Relaxed structures from a DFT study of atomic B adsorbed on Ru(0001)

They can include metastable forms and reference structures, such as a clean host or a free molecule. Learned potentials proposed many of the starting structures, and made any amorphous part.

A slab (BRu64), relaxed in rev-vdW-DF2 with the first 32 atoms held:
65
Lattice="10.8425 0 0 -5.4212 9.3898 0 0 0 20" pbc="T T F"
Ru 0 1.565 6
Ru 2.711 1.565 6
Ru 5.421 1.565 6
Ru 8.132 1.565 6
Ru -1.355 3.912 6
Ru 1.355 3.912 6
Ru 4.066 3.912 6
Ru 6.777 3.912 6
Ru -2.711 6.26 6
Ru 0 6.26 6
Ru 2.711 6.26 6
Ru 5.421 6.26 6
Ru -4.066 8.607 6
Ru -1.355 8.607 6
Ru 1.355 8.607 6
Ru 4.066 8.607 6
Ru 1.355 0.783 8.138
Ru 4.066 0.783 8.138
Ru 6.777 0.783 8.138
Ru 9.487 0.783 8.138
Ru 0 3.13 8.138
Ru 2.711 3.13 8.138
Ru 5.421 3.13 8.138
Ru 8.132 3.13 8.138
Ru -1.355 5.477 8.138
Ru 1.355 5.477 8.138
Ru 4.066 5.477 8.138
Ru 6.777 5.477 8.138
Ru -2.711 7.825 8.138
Ru 0 7.825 8.138
Ru 2.711 7.825 8.138
Ru 5.421 7.825 8.138
Ru 0.007 1.555 10.275
Ru 2.717 1.559 10.265
Ru 5.426 1.561 10.27
Ru 8.138 1.561 10.263
Ru -1.347 3.909 10.268
Ru 1.353 3.907 10.27
Ru 4.07 3.91 10.268
Ru 6.783 3.91 10.27
Ru -2.702 6.26 10.268
Ru 0.006 6.257 10.273
Ru 2.714 6.264 10.27
Ru 5.429 6.257 10.265
Ru -4.066 8.608 10.277
Ru -1.351 8.6 10.268
Ru 1.363 8.602 10.268
Ru 4.078 8.607 10.275
Ru 1.365 0.786 12.333
Ru 4.064 0.781 12.334
Ru 6.783 0.784 12.333
Ru 9.487 0.783 12.331
Ru 0.001 3.095 12.333
Ru 2.709 3.126 12.332
Ru 5.421 3.13 12.328
Ru 8.134 3.123 12.333
Ru 4.069 5.481 12.332
Ru 6.777 5.48 12.334
Ru -2.736 7.839 12.333
Ru 2.742 7.842 12.333
Ru 5.423 7.815 12.333
Ru -1.445 5.421 12.392
Ru 1.447 5.425 12.387
Ru 0.004 7.931 12.392
B 0 6.26 13.518

A slab (BRu64), relaxed in rev-vdW-DF2 with the first 32 atoms held:
65
Lattice="10.8425 0 0 -5.4212 9.3898 0 0 0 20" pbc="T T F"
Ru 0 1.565 6
Ru 2.711 1.565 6
Ru 5.421 1.565 6
Ru 8.132 1.565 6
Ru -1.355 3.912 6
Ru 1.355 3.912 6
Ru 4.066 3.912 6
Ru 6.777 3.912 6
Ru -2.711 6.26 6
Ru 0 6.26 6
Ru 2.711 6.26 6
Ru 5.421 6.26 6
Ru -4.066 8.607 6
Ru -1.355 8.607 6
Ru 1.355 8.607 6
Ru 4.066 8.607 6
Ru 1.355 0.783 8.138
Ru 4.066 0.783 8.138
Ru 6.777 0.783 8.138
Ru 9.487 0.783 8.138
Ru 0 3.13 8.138
Ru 2.711 3.13 8.138
Ru 5.421 3.13 8.138
Ru 8.132 3.13 8.138
Ru -1.355 5.477 8.138
Ru 1.355 5.477 8.138
Ru 4.066 5.477 8.138
Ru 6.777 5.477 8.138
Ru -2.711 7.825 8.138
Ru 0 7.825 8.138
Ru 2.711 7.825 8.138
Ru 5.421 7.825 8.138
Ru 2.707 1.567 10.232
Ru 8.147 1.57 10.232
Ru 0.003 6.244 10.232
Ru 0.007 1.561 10.275
Ru 5.427 1.56 10.279
Ru -1.351 3.91 10.271
Ru 1.362 3.908 10.275
Ru 4.069 3.908 10.268
Ru 6.784 3.906 10.266
Ru -2.701 6.256 10.266
Ru 2.713 6.255 10.267
Ru 5.426 6.257 10.267
Ru -4.061 8.607 10.268
Ru -1.348 8.605 10.28
Ru 1.356 8.607 10.277
Ru 4.072 8.607 10.267
Ru 1.357 0.774 12.328
Ru 9.486 0.774 12.326
Ru 0 3.129 12.329
Ru 2.719 3.134 12.328
Ru 8.13 3.133 12.329
Ru 5.424 3.152 12.336
Ru -1.359 5.478 12.329
Ru 1.363 5.482 12.326
Ru 4.062 5.476 12.326
Ru 6.779 5.476 12.325
Ru -2.728 7.811 12.336
Ru 2.731 7.813 12.334
Ru 5.421 7.829 12.327
Ru 4.003 0.818 12.404
Ru 6.841 0.819 12.408
Ru 0 7.751 12.408
B 0.008 9.387 13.599
